Relaxed structures: R-3m CaCN2(01-12) on Ibam SiSe2(110)

5 cells of CaCN2(01-12) on 3 of SiSe2(110), with [20-2-1] along [1-11]; the film is strained by +4.7% and −3.5% in the plane and +0.8% along its normal. The learned potential PET-MAD placed the film on the substrate, for up to three pairs of terminations. DFT then relaxed up to 6 Å on each side of the interface, with the rest of the substrate held and the rest of the film rigid, and the same atoms of each slab alone.

The interface (35 C, 35 Ca, 70 N, 48 Se and 24 Si atoms), relaxed in r2SCAN+rVV10:
212
Lattice="2.9254 5.68 0 -14.6269 5.68 0 0 0 53.76" pbc="T T F"
Se -5.868 3.573 7.084
Se -0.018 3.573 7.084
Se -8.794 9.253 7.084
Se -8.796 5.561 8.424
Se -2.945 5.561 8.424
Se -11.721 11.241 8.424
Si -7.332 3.853 8.807
Si -4.407 3.853 8.808
Si -1.481 3.853 8.807
Si 1.444 3.853 8.808
Si -10.257 9.533 8.807
Si -7.332 9.533 8.808
Se -2.946 2.138 9.159
Se -11.722 7.819 9.159
Se -5.872 7.819 9.159
Se -5.869 4.134 10.535
Se -0.018 4.134 10.535
Se -8.794 9.814 10.535
Se 0 0.337 12.204
Se -8.776 6.017 12.204
Se -2.925 6.017 12.204
Se -2.925 2.368 13.47
Se -11.702 8.048 13.47
Se -5.851 8.048 13.47
Si -1.463 0.674 13.925
Si -13.164 6.354 13.925
Si -10.239 6.354 13.925
Si -7.314 6.354 13.925
Si -4.388 6.354 13.925
Si -1.463 6.354 13.925
Se -11.701 4.661 14.381
Se -5.851 4.661 14.381
Se 0 4.661 14.381
Se 0 1.011 15.647
Se -8.776 6.691 15.647
Se -2.925 6.691 15.647
Se -2.925 2.84 17.303
Se -11.701 8.52 17.303
Se -5.851 8.52 17.303
Se -11.701 4.871 18.568
Se -5.851 4.871 18.568
Se 0 4.871 18.568
Si -7.314 3.177 19.024
Si -4.388 3.177 19.024
Si -1.463 3.177 19.024
Si 1.463 3.177 19.024
Si -10.239 8.857 19.024
Si -7.314 8.857 19.024
Se 0 1.484 19.48
Se -8.776 7.164 19.48
Se -2.925 7.164 19.48
Se -8.776 3.514 20.746
Se -2.925 3.514 20.746
Se -11.702 9.194 20.746
Se -11.761 5.309 22.405
Se -5.847 5.33 22.403
Se -0.029 5.248 22.472
Se -8.799 7.324 23.701
Se -2.909 7.307 23.79
Se -0.04 1.566 23.854
Si -10.26 5.62 24.1
Si -7.347 5.613 24.104
Si -13.189 5.538 24.177
Si 1.448 5.514 24.199
Si -4.414 5.634 24.158
Si -1.503 5.558 24.193
Se -8.806 3.907 24.506
Se -3.002 3.896 24.63
Se -11.701 9.49 24.576
Se -11.694 5.917 25.849
Se -0.029 5.733 25.91
Se -5.91 5.878 25.854
N -3.224 6.595 28.096
N -9.666 7.719 28.143
N -11.411 11.196 28.135
N -1.465 3.228 28.238
N -7.912 4.364 28.242
Ca -3.591 4.258 28.631
C -13.315 5.974 28.628
C -2.196 7.063 28.567
Ca -5.335 7.683 28.637
C -8.627 8.186 28.584
Ca -11.762 8.831 28.615
Ca -1.812 0.895 28.698
C -0.412 3.685 28.652
C -6.867 4.811 28.687
Ca -10.041 5.386 28.669
N -4.082 1.856 29.047
N -7.575 8.66 29.039
N 0.657 4.152 29.066
N -5.8 5.271 29.109
N -12.27 6.434 29.104
N -3.321 4.401 31.002
N -9.761 5.537 31.022
N -5.074 7.816 31.004
N -11.5 8.967 30.988
N -1.573 1.005 31.052
Ca -3.784 2.017 31.502
Ca 0.92 4.291 31.506
C -2.304 4.854 31.522
Ca -5.514 5.429 31.516
C -8.741 5.992 31.534
Ca -11.952 6.578 31.513
C -4.06 8.271 31.528
Ca -7.281 8.827 31.498
C -10.486 9.416 31.517
C -0.548 1.46 31.553
N -5.972 3.045 32.05
N -1.289 5.308 32.04
N -7.723 6.448 32.045
N -9.472 9.864 32.043
N 0.477 1.914 32.051
N -3.364 2.175 33.907
N 1.316 4.447 33.907
N -5.12 5.583 33.907
N -11.555 6.719 33.907
N -6.875 8.991 33.907
Ca 0.826 2.131 34.44
C -2.393 2.702 34.44
Ca -5.61 3.267 34.44
C -8.828 3.838 34.44
C 2.288 4.974 34.44
Ca -0.929 5.539 34.44
C -4.148 6.11 34.44
Ca -7.365 6.675 34.44
C -10.584 7.246 34.44
Ca -9.12 10.083 34.44
N -1.42 3.227 34.974
N -7.856 4.362 34.974
N -3.175 6.635 34.974
N -9.611 7.771 34.974
N -11.366 11.179 34.974
N 1.106 2.215 36.848
N -5.33 3.351 36.848
N -0.649 5.623 36.848
N -7.085 6.759 36.848
N -8.84 10.167 36.848
Ca -1.139 3.307 37.382
C -4.358 3.878 37.381
Ca -7.575 4.443 37.382
C -10.794 5.014 37.381
Ca -14.011 5.579 37.382
C 0.323 6.15 37.381
Ca -2.894 6.715 37.382
C -6.113 7.286 37.381
Ca -9.33 7.851 37.382
C -12.549 8.422 37.381
N -1.63 0.995 37.915
N -3.385 4.403 37.915
N -9.821 5.539 37.915
N -5.141 7.811 37.915
N -11.576 8.947 37.915
N -0.859 3.391 39.789
N -7.295 4.527 39.789
N -13.731 5.663 39.789
N -2.614 6.799 39.789
N -9.05 7.935 39.789
Ca -1.349 1.075 40.323
C 0.113 3.918 40.322
Ca -3.104 4.483 40.323
C -6.323 5.054 40.322
Ca -9.54 5.619 40.323
C -12.759 6.19 40.322
C -1.642 7.326 40.322
Ca -4.859 7.891 40.323
C -8.078 8.462 40.322
Ca -11.295 9.027 40.323
N -3.595 2.171 40.856
N 1.085 4.443 40.856
N -5.351 5.579 40.856
N -11.786 6.715 40.856
N -7.106 8.987 40.856
N -0.981 1.31 42.727
N -2.737 4.718 42.727
N -9.172 5.854 42.727
N -4.492 8.126 42.727
N -10.928 9.262 42.727
C 0.03 1.763 43.25
C -6.406 2.899 43.25
C -1.725 5.171 43.25
C -8.161 6.308 43.25
C -9.916 9.716 43.25
Ca -3.186 2.334 43.284
Ca 1.495 4.606 43.284
Ca -4.941 5.742 43.284
Ca -11.377 6.878 43.284
Ca -6.696 9.15 43.284
N 1.042 2.217 43.772
N -5.394 3.353 43.772
N -0.713 5.625 43.772
N -7.149 6.761 43.772
N -8.904 10.169 43.772
N -2.889 2.486 45.744
N -9.325 3.622 45.744
N 1.792 4.758 45.744
N -4.644 5.894 45.744
N -11.08 7.03 45.744
Ca -5.119 3.491 46.142
Ca -11.555 4.627 46.142
Ca -0.438 5.763 46.142
Ca -6.874 6.899 46.142
Ca -13.31 8.035 46.142
C -1.836 2.958 46.2
C -8.271 4.093 46.2
C -3.591 6.366 46.2
C -10.027 7.502 46.2
C -11.782 10.91 46.2
N -0.798 3.42 46.636
N -7.234 4.556 46.636
N -13.67 5.692 46.636
N -2.553 6.828 46.636
N -8.989 7.964 46.636

The strained slab of R-3m CaCN2(01-12) alone (35 C, 35 Ca and 70 N atoms), relaxed in r2SCAN+rVV10:
140
Lattice="2.9254 5.68 0 -14.6269 5.68 0 0 0 32" pbc="T T F"
N -1.458 3.217 6.799
N -7.894 4.353 6.8
N -3.213 6.625 6.799
N -9.649 7.761 6.799
N -11.404 11.169 6.799
C -0.415 3.68 7.229
C -6.851 4.816 7.23
C -13.287 5.952 7.23
C -2.17 7.088 7.23
C -8.606 8.224 7.23
Ca -1.809 0.875 7.265
Ca -3.564 4.283 7.265
Ca -10 5.419 7.265
Ca -5.32 7.691 7.265
Ca -11.756 8.827 7.265
N -4.035 1.879 7.666
N 0.646 4.151 7.666
N -5.79 5.287 7.666
N -12.226 6.423 7.666
N -7.545 8.695 7.666
N -1.554 1.007 9.631
N -3.309 4.415 9.631
N -9.745 5.551 9.631
N -5.065 7.823 9.631
N -11.501 8.959 9.631
C -0.536 1.461 10.146
Ca -3.757 2.027 10.109
Ca 0.923 4.299 10.109
C -2.291 4.87 10.146
Ca -5.512 5.435 10.109
C -8.727 6.005 10.146
Ca -11.948 6.571 10.109
C -4.046 8.277 10.146
Ca -7.268 8.843 10.109
C -10.482 9.414 10.146
N 0.482 1.916 10.66
N -5.954 3.052 10.66
N -1.273 5.324 10.66
N -7.709 6.46 10.66
N -9.464 9.868 10.66
N -3.347 2.188 12.525
N 1.333 4.46 12.525
N -5.103 5.596 12.525
N -11.538 6.732 12.525
N -6.858 9.004 12.525
Ca 0.843 2.144 13.058
C -2.376 2.715 13.058
Ca -5.593 3.28 13.058
C -8.811 3.851 13.058
C 2.305 4.987 13.058
Ca -0.912 5.552 13.058
C -4.131 6.123 13.058
Ca -7.348 6.688 13.058
C -10.567 7.259 13.058
Ca -9.103 10.096 13.058
N -1.403 3.24 13.592
N -7.839 4.376 13.592
N -3.158 6.648 13.592
N -9.594 7.784 13.592
N -11.349 11.192 13.592
N 1.123 2.228 15.466
N -5.312 3.364 15.466
N -0.632 5.636 15.466
N -7.068 6.772 15.466
N -8.823 10.18 15.466
Ca -1.122 3.32 15.999
C -4.341 3.891 15.999
Ca -7.558 4.456 15.999
C -10.777 5.027 15.999
Ca -13.994 5.592 15.999
C 0.34 6.163 15.999
Ca -2.877 6.728 15.999
C -6.096 7.299 15.999
Ca -9.313 7.864 15.999
C -12.532 8.435 15.999
N -1.613 1.008 16.533
N -3.368 4.416 16.533
N -9.804 5.552 16.533
N -5.124 7.824 16.533
N -11.559 8.96 16.533
N -0.842 3.404 18.407
N -7.278 4.54 18.407
N -13.714 5.676 18.407
N -2.597 6.812 18.407
N -9.033 7.948 18.407
Ca -1.332 1.088 18.941
C 0.13 3.931 18.94
Ca -3.087 4.496 18.941
C -6.306 5.067 18.94
Ca -9.523 5.632 18.941
C -12.742 6.203 18.94
C -1.625 7.339 18.94
Ca -4.843 7.904 18.941
C -8.061 8.475 18.94
Ca -11.278 9.04 18.941
N -3.578 2.184 19.474
N 1.102 4.456 19.474
N -5.334 5.592 19.474
N -11.769 6.728 19.474
N -7.089 9 19.474
N -0.964 1.323 21.345
N -2.72 4.731 21.345
N -9.155 5.867 21.345
N -4.475 8.139 21.345
N -10.911 9.275 21.345
C 0.047 1.777 21.867
Ca -3.168 2.347 21.902
C -6.389 2.913 21.867
Ca 1.512 4.619 21.902
C -1.708 5.185 21.867
Ca -4.924 5.755 21.902
C -8.144 6.321 21.867
Ca -11.36 6.891 21.902
Ca -6.679 9.163 21.902
C -9.899 9.729 21.867
N 1.059 2.23 22.39
N -5.377 3.366 22.39
N -0.696 5.638 22.39
N -7.132 6.774 22.39
N -8.887 10.182 22.39
N -2.872 2.499 24.362
N -9.308 3.635 24.362
N 1.809 4.771 24.362
N -4.627 5.907 24.362
N -11.063 7.043 24.362
C -1.819 2.971 24.817
Ca -5.102 3.504 24.76
C -8.254 4.107 24.817
Ca -11.538 4.64 24.76
Ca -0.421 5.776 24.76
C -3.574 6.379 24.817
Ca -6.857 6.912 24.76
C -10.01 7.515 24.817
Ca -13.293 8.048 24.76
C -11.765 10.923 24.817
N -0.781 3.434 25.254
N -7.217 4.57 25.254
N -13.653 5.706 25.254
N -2.536 6.842 25.254
N -8.972 7.978 25.254
